Relaxed structures: P41212 Ti5Si4(101) on F-43m BAs(110)

1 cell of Ti5Si4(101) on 6 of BAs(110), with [010] along [1-10]; the film is strained by +3.5% and +1.2% in the plane and −1.2% along its normal. The learned potential PET-MAD placed the film on the substrate, for up to three pairs of terminations. DFT then relaxed up to 6 Å on each side of the interface, with the rest of the substrate held and the rest of the film rigid, and the same atoms of each slab alone.

The interface (84 As, 84 B, 32 Si and 40 Ti atoms), relaxed in r2SCAN+rVV10:
240
Lattice="6.7606 0 0 0 14.3414 0 0 0 48" pbc="T T F"
As 3.377 1.116 6.892
As 6.757 1.116 6.892
As 3.377 5.897 6.892
As 6.757 5.897 6.892
As 3.377 10.677 6.892
As 6.757 10.677 6.892
B 1.687 2.119 7.419
B 5.068 2.119 7.419
B 1.687 6.899 7.419
B 5.068 6.899 7.419
B 1.687 11.68 7.419
B 5.068 11.68 7.419
As 1.69 3.611 8.733
As 5.07 3.611 8.733
B 3.379 4.776 8.718
B 6.76 4.776 8.718
As 1.69 8.392 8.733
As 5.07 8.392 8.733
B 3.379 9.556 8.718
B 6.76 9.556 8.718
As 1.69 13.172 8.733
As 5.07 13.172 8.733
B 3.379 14.337 8.718
B 6.76 14.337 8.718
As 0.003 1.188 10.419
As 3.383 1.188 10.419
B 1.693 2.383 10.436
B 5.073 2.383 10.436
As 0.003 5.969 10.419
As 3.383 5.969 10.419
B 1.693 7.164 10.436
B 5.073 7.164 10.436
As 0.003 10.749 10.419
As 3.383 10.749 10.419
B 1.693 11.944 10.436
B 5.073 11.944 10.436
B 0 0 12.111
B 3.38 0 12.111
As 1.69 3.585 12.111
As 5.07 3.585 12.111
B 0 4.781 12.111
B 3.38 4.781 12.111
As 1.69 8.366 12.111
As 5.07 8.366 12.111
B 0 9.561 12.111
B 3.38 9.561 12.111
As 1.69 13.146 12.111
As 5.07 13.146 12.111
As 0 1.195 13.802
As 3.38 1.195 13.802
B 1.69 2.39 13.802
B 5.07 2.39 13.802
As 0 5.976 13.802
As 3.38 5.976 13.802
B 1.69 7.171 13.802
B 5.07 7.171 13.802
As 0 10.756 13.802
As 3.38 10.756 13.802
B 1.69 11.951 13.802
B 5.07 11.951 13.802
B 0 0 15.492
B 3.38 0 15.492
As 1.69 3.585 15.492
As 5.07 3.585 15.492
B 0 4.781 15.492
B 3.38 4.781 15.492
As 1.69 8.366 15.492
As 5.07 8.366 15.492
B 0 9.561 15.492
B 3.38 9.561 15.492
As 1.69 13.146 15.492
As 5.07 13.146 15.492
As 0 1.195 17.182
As 3.38 1.195 17.182
B 1.69 2.39 17.182
B 5.07 2.39 17.182
As 0 5.976 17.182
As 3.38 5.976 17.182
B 1.69 7.171 17.182
B 5.07 7.171 17.182
As 0 10.756 17.182
As 3.38 10.756 17.182
B 1.69 11.951 17.182
B 5.07 11.951 17.182
B 0 0 18.872
B 3.38 0 18.872
As 1.69 3.585 18.872
As 5.07 3.585 18.872
B 0 4.781 18.872
B 3.38 4.781 18.872
As 1.69 8.366 18.872
As 5.07 8.366 18.872
B 0 9.561 18.872
B 3.38 9.561 18.872
As 1.69 13.146 18.872
As 5.07 13.146 18.872
As 0 1.195 20.562
As 3.38 1.195 20.562
B 1.69 2.39 20.562
B 5.07 2.39 20.562
As 0 5.976 20.562
As 3.38 5.976 20.562
B 1.69 7.171 20.562
B 5.07 7.171 20.562
As 0 10.756 20.562
As 3.38 10.756 20.562
B 1.69 11.951 20.562
B 5.07 11.951 20.562
B 0 0 22.252
B 3.38 0 22.252
As 1.69 3.585 22.252
As 5.07 3.585 22.252
B 0 4.781 22.252
B 3.38 4.781 22.252
As 1.69 8.366 22.252
As 5.07 8.366 22.252
B 0 9.561 22.252
B 3.38 9.561 22.252
As 1.69 13.146 22.252
As 5.07 13.146 22.252
As 0 1.195 23.942
As 3.38 1.195 23.942
B 1.69 2.39 23.942
B 5.07 2.39 23.942
As 0 5.976 23.942
As 3.38 5.976 23.942
B 1.69 7.171 23.942
B 5.07 7.171 23.942
As 0 10.756 23.942
As 3.38 10.756 23.942
B 1.69 11.951 23.942
B 5.07 11.951 23.942
B 0.031 4.75 25.648
B 3.374 4.758 25.623
As 1.697 8.381 25.596
As 5.082 8.36 25.624
B 3.384 9.545 25.618
B 0.003 9.55 25.566
As 1.681 13.182 25.63
As 5.062 13.18 25.591
B 3.376 0.026 25.676
B 6.748 0.031 25.657
As 1.7 3.544 25.652
As 5.072 3.568 25.659
B 5.119 7.091 27.243
As 6.753 10.764 27.194
B 5.052 11.931 27.187
As 0.095 5.958 27.342
As 3.395 5.988 27.276
B 1.736 7.225 27.27
As 3.361 10.763 27.288
B 1.684 11.957 27.271
As 6.75 1.182 27.427
B 1.673 2.357 27.37
B 5.046 2.38 27.384
As 3.355 1.16 27.477
B 6.717 9.537 28.786
As 5.088 13.113 28.859
As 5.119 3.775 28.978
B 3.314 4.866 29.001
As 1.685 8.403 29.014
As 1.767 3.513 29.083
As 5.314 7.85 29.108
As 1.642 13.013 29.088
B 6.731 14.278 29.088
B 0.1 4.919 29.18
B 3.243 10.026 29.207
B 3.364 0.007 29.328
Si 5.304 10.03 30.054
Si 2.498 6.062 30.462
Ti 1.085 10.572 30.615
Ti 3.808 11.853 30.567
Ti 3.424 8.477 30.945
Si 5.528 2.539 30.987
Ti 0.143 7.077 31.016
Ti 5.286 0.023 31.09
Ti 3.071 1.913 31.238
Ti 4.566 4.96 31.423
Ti 0.946 4.041 31.543
Ti 1.95 13.488 31.781
Si 0.616 1.4 31.866
Si 6.396 12.181 32.024
Si 2.868 10.603 32.417
Ti 5.53 9.76 32.486
Si 1.243 8.86 32.586
Si 4.833 7.23 32.734
Ti 2.216 6.416 32.896
Si 3.996 0.414 33.218
Si 2.947 3.89 33.155
Si 6.466 5.502 33.18
Ti 4.381 12.185 33.535
Ti 5.385 2.767 33.568
Ti 6.552 14.162 33.778
Ti 1.958 1.687 34.04
Ti 3.404 8.825 34.091
Ti 0.899 11.118 34.121
Si 2.33 13.394 34.418
Ti 4.331 5.552 34.608
Ti 6.707 7.848 34.635
Si 5.299 10.127 35.032
Ti 1.031 4.584 35.162
Si 2.341 6.948 35.448
Si 0.01 1.864 35.538
Si 3.403 3.228 35.471
Si 5.698 12.504 35.615
Ti 4.389 0.527 35.895
Si 1.923 9.351 36.045
Ti 3.295 11.612 36.431
Ti 0.933 13.903 36.381
Si 5.747 6.095 36.595
Ti 4.347 8.35 36.938
Ti 5.381 3.484 36.968
Ti 6.737 10.564 37.013
Ti 3.195 5.336 37.243
Ti 1.971 2.408 37.469
Ti 0.952 7.369 37.522
Si 6.295 1.235 37.815
Si 0.674 4.748 37.791
Si 3.011 13.952 37.906
Ti 5.526 13.034 38.09
Si 1.347 12.253 38.306
Si 4.634 10.585 38.469
Ti 2.129 9.759 38.623
Si 3.023 7.332 38.94
Si 6.294 8.833 38.99
Si 4.02 3.635 39.1
Ti 5.335 6.065 39.203
Ti 4.332 1.06 39.415
Ti 0.981 0.181 39.555
Ti 6.572 3.176 39.708
Ti 2.047 5.067 39.901
Ti 3.404 12.182 39.952
Si 2.218 2.399 40.148
Ti 6.679 11.233 40.119
Ti 4.167 9.052 40.491
Si 5.567 13.516 40.636
Ti 1.21 7.862 40.724
Si 6.735 5.498 41.133
Si 3.577 6.693 41.134
Si 2.076 10.286 41.171

The strained slab of P41212 Ti5Si4(101) alone (32 Si and 40 Ti atoms), relaxed in r2SCAN+rVV10:
72
Lattice="6.7606 0 0 0 14.3414 0 0 0 25.6" pbc="T T F"
Si 5.462 9.089 7.083
Si 2.221 5.922 7.676
Ti 4.594 11.361 7.753
Ti 0.76 10.287 7.864
Si 5.603 2.688 8.166
Ti 3.256 8.243 8.212
Ti 0.052 7.243 8.372
Ti 5.324 0.006 8.545
Ti 3.222 2.022 8.733
Ti 4.38 4.93 8.764
Ti 0.989 4.025 8.916
Si 0.68 1.411 9.102
Si 6.513 12.182 9.241
Ti 2.146 13.414 9.196
Si 2.865 10.641 9.393
Ti 5.546 9.701 9.701
Si 1.264 8.857 9.892
Si 4.742 7.205 10.013
Ti 2.151 6.431 10.255
Si 6.399 5.472 10.431
Si 4.053 0.403 10.58
Si 2.924 3.905 10.55
Ti 4.41 12.134 10.739
Ti 5.361 2.73 10.863
Ti 6.61 14.133 11.061
Ti 3.378 8.883 11.34
Ti 1.989 1.651 11.352
Ti 0.965 11.117 11.371
Si 2.39 13.359 11.758
Ti 4.318 5.557 11.944
Ti 6.685 7.844 11.912
Si 5.326 10.129 12.272
Ti 1.014 4.613 12.454
Si 2.344 6.978 12.745
Si 0.021 1.862 12.835
Si 3.403 3.219 12.8
Si 5.709 12.501 12.912
Ti 4.4 0.525 13.192
Si 1.934 9.349 13.342
Ti 3.306 11.61 13.727
Ti 0.944 13.901 13.678
Si 5.758 6.093 13.892
Ti 4.358 8.347 14.236
Ti 5.392 3.482 14.265
Ti 6.748 10.562 14.309
Ti 3.206 5.334 14.54
Ti 1.982 2.406 14.766
Ti 0.963 7.367 14.819
Si 6.306 1.233 15.112
Si 0.685 4.746 15.088
Si 3.022 13.95 15.203
Ti 5.537 13.032 15.387
Si 1.358 12.251 15.602
Si 4.645 10.583 15.766
Ti 2.14 9.757 15.92
Si 3.034 7.33 16.237
Si 6.304 8.831 16.287
Si 4.031 3.633 16.398
Ti 5.346 6.063 16.5
Ti 4.343 1.058 16.712
Ti 0.992 0.179 16.852
Ti 6.583 3.174 17.005
Ti 2.058 5.065 17.198
Ti 3.415 12.18 17.249
Si 2.228 2.397 17.445
Ti 6.69 11.231 17.416
Ti 4.178 9.05 17.788
Si 5.578 13.514 17.933
Ti 1.22 7.86 18.021
Si 6.746 5.496 18.43
Si 3.588 6.69 18.431
Si 2.087 10.284 18.468

The interface (84 As, 84 B, 32 Si and 40 Ti atoms), relaxed in r2SCAN+rVV10:
240
Lattice="6.7606 0 0 0 14.3414 0 0 0 48" pbc="T T F"
As 3.377 1.116 6.803
As 6.757 1.116 6.803
As 3.377 5.897 6.803
As 6.757 5.897 6.803
As 3.377 10.677 6.803
As 6.757 10.677 6.803
B 1.687 2.119 7.33
B 5.068 2.119 7.33
B 1.687 6.899 7.33
B 5.068 6.899 7.33
B 1.687 11.68 7.33
B 5.068 11.68 7.33
As 1.69 3.611 8.644
As 5.07 3.611 8.644
B 3.379 4.776 8.629
B 6.76 4.776 8.629
As 1.69 8.392 8.644
As 5.07 8.392 8.644
B 3.379 9.556 8.629
B 6.76 9.556 8.629
As 1.69 13.172 8.644
As 5.07 13.172 8.644
B 3.379 14.337 8.629
B 6.76 14.337 8.629
As 0.003 1.188 10.33
As 3.383 1.188 10.33
B 1.693 2.383 10.347
B 5.073 2.383 10.347
As 0.003 5.969 10.33
As 3.383 5.969 10.33
B 1.693 7.164 10.347
B 5.073 7.164 10.347
As 0.003 10.749 10.33
As 3.383 10.749 10.33
B 1.693 11.944 10.347
B 5.073 11.944 10.347
B 0 0 12.023
B 3.38 0 12.023
As 1.69 3.585 12.023
As 5.07 3.585 12.023
B 0 4.781 12.023
B 3.38 4.781 12.023
As 1.69 8.366 12.023
As 5.07 8.366 12.023
B 0 9.561 12.023
B 3.38 9.561 12.023
As 1.69 13.146 12.023
As 5.07 13.146 12.023
As 0 1.195 13.713
As 3.38 1.195 13.713
B 1.69 2.39 13.713
B 5.07 2.39 13.713
As 0 5.976 13.713
As 3.38 5.976 13.713
B 1.69 7.171 13.713
B 5.07 7.171 13.713
As 0 10.756 13.713
As 3.38 10.756 13.713
B 1.69 11.951 13.713
B 5.07 11.951 13.713
B 0 0 15.403
B 3.38 0 15.403
As 1.69 3.585 15.403
As 5.07 3.585 15.403
B 0 4.781 15.403
B 3.38 4.781 15.403
As 1.69 8.366 15.403
As 5.07 8.366 15.403
B 0 9.561 15.403
B 3.38 9.561 15.403
As 1.69 13.146 15.403
As 5.07 13.146 15.403
As 0 1.195 17.093
As 3.38 1.195 17.093
B 1.69 2.39 17.093
B 5.07 2.39 17.093
As 0 5.976 17.093
As 3.38 5.976 17.093
B 1.69 7.171 17.093
B 5.07 7.171 17.093
As 0 10.756 17.093
As 3.38 10.756 17.093
B 1.69 11.951 17.093
B 5.07 11.951 17.093
B 0 0 18.783
B 3.38 0 18.783
As 1.69 3.585 18.783
As 5.07 3.585 18.783
B 0 4.781 18.783
B 3.38 4.781 18.783
As 1.69 8.366 18.783
As 5.07 8.366 18.783
B 0 9.561 18.783
B 3.38 9.561 18.783
As 1.69 13.146 18.783
As 5.07 13.146 18.783
As 0 1.195 20.473
As 3.38 1.195 20.473
B 1.69 2.39 20.473
B 5.07 2.39 20.473
As 0 5.976 20.473
As 3.38 5.976 20.473
B 1.69 7.171 20.473
B 5.07 7.171 20.473
As 0 10.756 20.473
As 3.38 10.756 20.473
B 1.69 11.951 20.473
B 5.07 11.951 20.473
B 0 0 22.163
B 3.38 0 22.163
As 1.69 3.585 22.163
As 5.07 3.585 22.163
B 0 4.781 22.163
B 3.38 4.781 22.163
As 1.69 8.366 22.163
As 5.07 8.366 22.163
B 0 9.561 22.163
B 3.38 9.561 22.163
As 1.69 13.146 22.163
As 5.07 13.146 22.163
As 0 1.195 23.854
As 3.38 1.195 23.854
B 1.69 2.39 23.854
B 5.07 2.39 23.854
As 0 5.976 23.854
As 3.38 5.976 23.854
B 1.69 7.171 23.854
B 5.07 7.171 23.854
As 0 10.756 23.854
As 3.38 10.756 23.854
B 1.69 11.951 23.854
B 5.07 11.951 23.854
As 1.683 3.573 25.508
B 3.385 4.736 25.492
B 6.75 4.747 25.515
As 1.692 8.386 25.491
As 5.068 8.391 25.519
B 0.002 9.588 25.538
As 5.056 13.162 25.534
B 3.388 0.033 25.588
As 5.08 3.556 25.562
B 3.382 9.586 25.571
As 1.704 13.154 25.598
B 6.757 14.335 25.578
As 3.383 5.923 27.138
B 1.673 7.089 27.05
B 5.041 7.118 27.11
B 1.68 2.369 27.16
As 6.741 5.941 27.188
As 6.74 10.818 27.225
B 5.085 12.004 27.23
As 0.029 1.201 27.285
As 3.389 1.245 27.319
B 5.102 2.421 27.325
As 3.389 10.764 27.331
B 1.718 11.968 27.334
As 1.547 8.282 28.66
As 1.671 3.546 28.79
B 3.37 4.708 28.798
B 6.564 9.524 28.757
As 5.144 13.388 28.823
As 4.995 8.167 28.864
B 0.064 4.908 28.961
B 3.289 9.55 29.021
B 0.174 0.121 29.091
B 3.455 0.205 29.11
As 5.119 3.614 29.127
As 1.812 13.131 29.161
Si 2.408 5.745 30.161
Ti 0.079 6.921 30.531
Si 0.718 9.811 30.477
Si 4.592 12.164 30.664
Si 0.896 1.398 30.8
Ti 2.892 8.07 30.8
Ti 5.077 9.741 30.975
Ti 0.628 4.004 31.117
Ti 2.409 11.227 31.243
Ti 5.158 1.931 31.292
Ti 6.699 13.409 31.384
Ti 3.049 14.326 31.518
Ti 4.086 4.845 31.933
Si 2.704 2.564 31.99
Si 1.81 6.155 32.306
Si 4.951 7.619 32.335
Ti 0.84 8.582 32.597
Si 0.096 11.079 32.7
Si 3.324 9.445 32.868
Ti 4.285 11.898 33.065
Si 5.048 0.062 33.233
Si 1.777 12.873 33.234
Si 6.107 3.544 33.27
Ti 0.717 1.215 33.572
Ti 6.459 6.136 33.586
Ti 1.901 4.135 33.903
Ti 4.072 2.276 34.132
Ti 5.498 9.45 34.152
Ti 3.074 7.178 34.28
Si 4.471 4.885 34.533
Ti 1.978 10.496 34.749
Ti 6.425 12.737 34.687
Si 0.627 8.17 35.129
Ti 3.119 13.715 35.261
Si 4.411 11.327 35.526
Si 5.486 0.685 35.603
Si 2.105 2.103 35.627
Si 1.033 5.805 35.703
Ti 6.489 3.449 35.973
Si 4.023 8.961 36.134
Ti 3.029 4.407 36.46
Ti 5.394 6.7 36.518
Si 1.072 12.217 36.708
Ti 6.464 9.95 37.027
Ti 0.702 0.498 37.072
Ti 2.084 7.743 37.096
Ti 5.294 12.973 37.346
Ti 4.049 1.556 37.568
Ti 3.06 10.947 37.645
Si 1.623 2.759 37.873
Si 2.744 13.557 37.898
Si 5.111 4.346 37.977
Ti 0.869 5.272 38.171
Si 3.455 6.046 38.385
Si 6.749 7.709 38.558
Ti 4.249 8.536 38.708
Si 5.165 10.975 39.014
Si 1.64 9.466 39.092
Si 6.118 0.29 39.249
Ti 0.714 12.244 39.318
Ti 6.417 2.891 39.485
Ti 3.098 3.765 39.623
Ti 1.894 0.9 39.683
Ti 4.091 13.188 39.941
Ti 5.528 6.083 40.023
Ti 2.031 7.051 40.202
Si 4.297 1.516 40.275
Ti 6.279 9.246 40.574
Si 0.924 4.755 40.711
Ti 3.421 10.293 40.772
Si 5.627 11.607 41.239
Si 4.218 7.942 41.262

The strained slab of P41212 Ti5Si4(101) alone (32 Si and 40 Ti atoms), relaxed in r2SCAN+rVV10:
72
Lattice="6.7606 0 0 0 14.3414 0 0 0 25.6" pbc="T T F"
Si 2.267 5.597 7.138
Si 0.818 9.283 7.087
Ti 0.086 6.931 7.625
Si 4.301 12.418 7.647
Ti 2.857 7.972 7.804
Si 0.916 1.269 8.161
Ti 5.373 10.126 8.186
Ti 2.13 11.116 8.364
Ti 0.78 3.972 8.475
Ti 5.286 1.902 8.713
Ti 6.461 13.38 8.76
Ti 3.068 14.283 8.912
Ti 4.056 4.906 9.105
Si 2.747 2.513 9.158
Si 5.018 7.699 9.291
Si 1.802 6.192 9.373
Ti 0.872 8.634 9.687
Si 3.358 9.464 9.841
Si 0.069 11.119 10.008
Ti 4.239 11.891 10.234
Si 1.719 12.848 10.433
Si 5.008 0.059 10.547
Si 6.126 3.59 10.498
Ti 6.463 6.207 10.737
Ti 0.672 1.244 10.86
Ti 1.924 4.183 11.061
Ti 5.455 9.425 11.301
Ti 4.094 2.315 11.352
Ti 3.08 7.222 11.367
Si 4.467 4.947 11.7
Ti 2.024 10.464 11.884
Ti 6.4 12.747 11.938
Si 0.653 8.202 12.26
Ti 3.103 13.699 12.448
Si 4.412 11.345 12.715
Si 5.487 0.703 12.792
Si 2.106 2.12 12.816
Si 1.034 5.823 12.892
Ti 6.49 3.467 13.162
Si 4.024 8.979 13.322
Ti 3.03 4.425 13.649
Ti 5.395 6.718 13.707
Si 1.074 12.235 13.897
Ti 6.466 9.967 14.216
Ti 0.703 0.516 14.26
Ti 2.085 7.76 14.285
Ti 5.296 12.991 14.535
Ti 4.05 1.574 14.757
Ti 3.061 10.964 14.834
Si 1.625 2.777 15.062
Si 2.746 13.574 15.087
Si 5.112 4.363 15.166
Ti 0.87 5.289 15.36
Si 3.457 6.064 15.574
Si 6.75 7.727 15.747
Ti 4.25 8.554 15.897
Si 5.166 10.993 16.203
Si 1.641 9.484 16.281
Si 6.12 0.308 16.438
Ti 0.715 12.262 16.507
Ti 6.419 2.909 16.674
Ti 3.1 3.783 16.812
Ti 1.895 0.917 16.872
Ti 4.093 13.206 17.13
Ti 5.529 6.101 17.212
Ti 2.032 7.069 17.391
Si 4.298 1.534 17.464
Ti 6.28 9.264 17.763
Si 0.925 4.773 17.9
Ti 3.422 10.31 17.96
Si 5.629 11.625 18.428
Si 4.22 7.96 18.451

The interface (84 As, 84 B, 32 Si and 40 Ti atoms), relaxed in r2SCAN+rVV10:
240
Lattice="6.7606 0 0 0 14.3414 0 0 0 48" pbc="T T F"
As 3.377 1.116 6.672
As 6.757 1.116 6.672
As 3.377 5.897 6.672
As 6.757 5.897 6.672
As 3.377 10.677 6.672
As 6.757 10.677 6.672
B 1.687 2.119 7.198
B 5.068 2.119 7.198
B 1.687 6.899 7.198
B 5.068 6.899 7.198
B 1.687 11.68 7.198
B 5.068 11.68 7.198
As 1.69 3.611 8.513
As 5.07 3.611 8.513
B 3.379 4.776 8.498
B 6.76 4.776 8.498
As 1.69 8.392 8.513
As 5.07 8.392 8.513
B 3.379 9.556 8.498
B 6.76 9.556 8.498
As 1.69 13.172 8.513
As 5.07 13.172 8.513
B 3.379 14.337 8.498
B 6.76 14.337 8.498
As 0.003 1.188 10.199
As 3.383 1.188 10.199
B 1.693 2.383 10.216
B 5.073 2.383 10.216
As 0.003 5.969 10.199
As 3.383 5.969 10.199
B 1.693 7.164 10.216
B 5.073 7.164 10.216
As 0.003 10.749 10.199
As 3.383 10.749 10.199
B 1.693 11.944 10.216
B 5.073 11.944 10.216
B 0 0 11.891
B 3.38 0 11.891
As 1.69 3.585 11.891
As 5.07 3.585 11.891
B 0 4.781 11.891
B 3.38 4.781 11.891
As 1.69 8.366 11.891
As 5.07 8.366 11.891
B 0 9.561 11.891
B 3.38 9.561 11.891
As 1.69 13.146 11.891
As 5.07 13.146 11.891
As 0 1.195 13.581
As 3.38 1.195 13.581
B 1.69 2.39 13.581
B 5.07 2.39 13.581
As 0 5.976 13.581
As 3.38 5.976 13.581
B 1.69 7.171 13.581
B 5.07 7.171 13.581
As 0 10.756 13.581
As 3.38 10.756 13.581
B 1.69 11.951 13.581
B 5.07 11.951 13.581
B 0 0 15.271
B 3.38 0 15.271
As 1.69 3.585 15.271
As 5.07 3.585 15.271
B 0 4.781 15.271
B 3.38 4.781 15.271
As 1.69 8.366 15.271
As 5.07 8.366 15.271
B 0 9.561 15.271
B 3.38 9.561 15.271
As 1.69 13.146 15.271
As 5.07 13.146 15.271
As 0 1.195 16.962
As 3.38 1.195 16.962
B 1.69 2.39 16.962
B 5.07 2.39 16.962
As 0 5.976 16.962
As 3.38 5.976 16.962
B 1.69 7.171 16.962
B 5.07 7.171 16.962
As 0 10.756 16.962
As 3.38 10.756 16.962
B 1.69 11.951 16.962
B 5.07 11.951 16.962
B 0 0 18.652
B 3.38 0 18.652
As 1.69 3.585 18.652
As 5.07 3.585 18.652
B 0 4.781 18.652
B 3.38 4.781 18.652
As 1.69 8.366 18.652
As 5.07 8.366 18.652
B 0 9.561 18.652
B 3.38 9.561 18.652
As 1.69 13.146 18.652
As 5.07 13.146 18.652
As 0 1.195 20.342
As 3.38 1.195 20.342
B 1.69 2.39 20.342
B 5.07 2.39 20.342
As 0 5.976 20.342
As 3.38 5.976 20.342
B 1.69 7.171 20.342
B 5.07 7.171 20.342
As 0 10.756 20.342
As 3.38 10.756 20.342
B 1.69 11.951 20.342
B 5.07 11.951 20.342
B 0 0 22.032
B 3.38 0 22.032
As 1.69 3.585 22.032
As 5.07 3.585 22.032
B 0 4.781 22.032
B 3.38 4.781 22.032
As 1.69 8.366 22.032
As 5.07 8.366 22.032
B 0 9.561 22.032
B 3.38 9.561 22.032
As 1.69 13.146 22.032
As 5.07 13.146 22.032
As 0 1.195 23.722
As 3.38 1.195 23.722
B 1.69 2.39 23.722
B 5.07 2.39 23.722
As 0 5.976 23.722
As 3.38 5.976 23.722
B 1.69 7.171 23.722
B 5.07 7.171 23.722
As 0 10.756 23.722
As 3.38 10.756 23.722
B 1.69 11.951 23.722
B 5.07 11.951 23.722
As 5.058 13.173 25.339
As 1.689 3.628 25.405
As 5.078 3.608 25.436
As 1.683 8.337 25.428
B 3.378 9.514 25.387
B 6.743 9.543 25.433
As 1.675 13.144 25.369
B 0 14.332 25.352
B 3.362 14.327 25.363
B 0.009 4.821 25.481
B 3.389 4.815 25.483
As 5.079 8.323 25.453
As 3.35 1.203 27.011
As 6.76 1.173 27.01
B 1.684 2.388 27.023
As 3.351 10.767 26.993
B 1.653 11.917 27.003
B 4.986 11.969 26.953
B 5.075 2.337 27.06
As 6.684 10.794 27.099
B 1.73 7.185 27.171
B 5.127 7.169 27.224
As 0.043 5.952 27.307
As 3.428 5.985 27.286
As 4.944 13.167 28.594
B 6.684 14.233 28.589
B 3.139 0.135 28.713
As 1.703 8.653 28.705
As 1.587 13.006 28.71
As 1.772 3.524 28.773
B 3.497 9.746 28.758
As 5.149 3.357 28.868
As 5.056 8.401 28.905
B 6.733 9.808 28.923
B 3.501 4.668 28.963
B 0.035 4.668 29.059
Si 4.327 11.069 30.143
Si 2.296 1.509 30.167
Si 6.498 0.859 30.27
Ti 6.68 12.274 30.624
Si 1.3 7.566 30.712
Ti 3.415 13.451 30.656
Si 4.58 4.627 30.971
Ti 2.107 10.161 31.03
Ti 5.887 9.156 31.247
Ti 4.491 2.001 31.358
Ti 2.16 3.955 31.409
Ti 6.715 5.803 31.747
Ti 3.55 6.843 31.654
Si 6.462 3.314 32.214
Si 5.488 14.05 32.165
Ti 1.128 0.92 32.26
Si 1.856 12.539 32.413
Ti 4.52 11.609 32.57
Si 0.24 10.808 32.804
Si 3.781 9.13 32.851
Ti 1.193 8.361 33.11
Si 5.474 7.392 33.306
Si 1.953 5.811 33.404
Si 3.118 2.303 33.466
Ti 4.407 4.658 33.696
Ti 3.433 14.019 33.71
Ti 5.653 1.669 34.006
Ti 2.395 10.754 34.218
Ti 1.068 3.548 34.298
Ti 6.755 13.05 34.291
Si 1.486 0.93 34.751
Ti 3.363 7.483 34.803
Ti 5.717 9.736 34.794
Si 4.342 12.004 35.189
Ti 0.065 6.505 35.325
Si 1.361 8.875 35.632
Si 5.816 3.758 35.733
Si 2.436 5.176 35.709
Si 4.743 0.056 35.809
Ti 3.438 2.416 36.089
Si 0.972 11.238 36.242
Ti 6.743 1.45 36.574
Ti 2.336 13.506 36.619
Si 4.805 7.993 36.788
Ti 4.405 5.367 37.189
Ti 3.377 10.224 37.159
Ti 5.797 12.473 37.191
Ti 2.262 7.244 37.476
Ti 1.01 4.302 37.688
Ti 0.056 9.24 37.775
Si 5.34 3.104 37.986
Si 6.474 6.632 37.959
Si 2.061 1.512 38.097
Ti 4.575 0.589 38.279
Si 0.399 14.151 38.506
Si 3.679 12.494 38.644
Ti 1.192 11.645 38.826
Si 5.303 10.737 39.112
Si 2.146 9.169 39.296
Si 3.092 5.621 39.424
Ti 4.567 7.975 39.356
Ti 3.375 2.972 39.596
Ti 0.047 2.094 39.741
Ti 5.626 4.99 39.781
Ti 0.954 7.018 40.019
Ti 2.472 14.091 40.145
Ti 5.71 13.115 40.3
Si 1.26 4.355 40.394
Ti 3.222 10.985 40.645
Si 4.628 1.087 40.819
Ti 0.193 9.924 40.78
Si 1.144 12.192 41.402

The strained slab of P41212 Ti5Si4(101) alone (32 Si and 40 Ti atoms), relaxed in r2SCAN+rVV10:
72
Lattice="6.7606 0 0 0 14.3414 0 0 0 25.6" pbc="T T F"
Si 5.949 0.298 7.15
Si 4.453 11.041 7.084
Si 2.431 1.528 7.22
Si 1.206 7.841 7.628
Ti 3.637 13.482 7.58
Ti 6.537 12.28 7.777
Si 4.628 4.648 8.164
Ti 2.299 10.119 8.164
Ti 5.787 9.166 8.324
Ti 4.484 1.962 8.432
Ti 2.239 3.859 8.591
Ti 3.382 6.866 8.716
Ti 0.028 5.947 8.88
Ti 0.974 0.962 9.083
Si 6.45 3.401 9.179
Si 1.927 12.53 9.29
Si 5.448 14.033 9.354
Ti 4.536 11.606 9.67
Si 0.277 10.768 9.818
Si 3.754 9.113 9.989
Ti 1.167 8.33 10.212
Si 5.411 7.385 10.385
Si 3.086 2.285 10.528
Si 1.968 5.793 10.498
Ti 4.4 4.624 10.835
Ti 3.376 13.988 10.769
Ti 5.626 1.695 11.058
Ti 1.037 3.549 11.339
Ti 2.375 10.798 11.282
Ti 6.748 13.002 11.357
Si 1.411 0.929 11.707
Ti 3.341 7.47 11.912
Ti 5.722 9.753 11.854
Si 4.341 12.005 12.252
Ti 0.053 6.517 12.395
Si 1.347 8.871 12.698
Si 5.802 3.754 12.798
Si 2.423 5.172 12.774
Si 4.73 0.052 12.875
Ti 3.425 2.412 13.155
Si 0.958 11.234 13.308
Ti 6.73 1.446 13.64
Ti 2.323 13.502 13.685
Si 4.791 7.989 13.854
Ti 3.364 10.22 14.224
Ti 4.392 5.363 14.254
Ti 5.784 12.469 14.257
Ti 2.248 7.24 14.542
Ti 0.996 4.298 14.754
Ti 0.042 9.236 14.84
Si 6.46 6.628 15.024
Si 5.326 3.1 15.051
Si 2.047 1.508 15.163
Ti 4.562 0.585 15.345
Si 0.386 14.147 15.571
Si 3.666 12.49 15.71
Ti 1.178 11.641 15.892
Si 5.289 10.733 16.178
Ti 4.553 7.971 16.422
Si 2.133 9.165 16.361
Si 3.079 5.617 16.489
Ti 3.362 2.968 16.661
Ti 0.033 2.09 16.807
Ti 5.612 4.986 16.847
Ti 0.94 7.014 17.084
Ti 2.459 14.087 17.21
Ti 5.697 13.111 17.366
Si 1.246 4.351 17.459
Ti 3.208 10.981 17.711
Ti 0.18 9.92 17.846
Si 4.615 1.083 17.884
Si 1.13 12.188 18.467
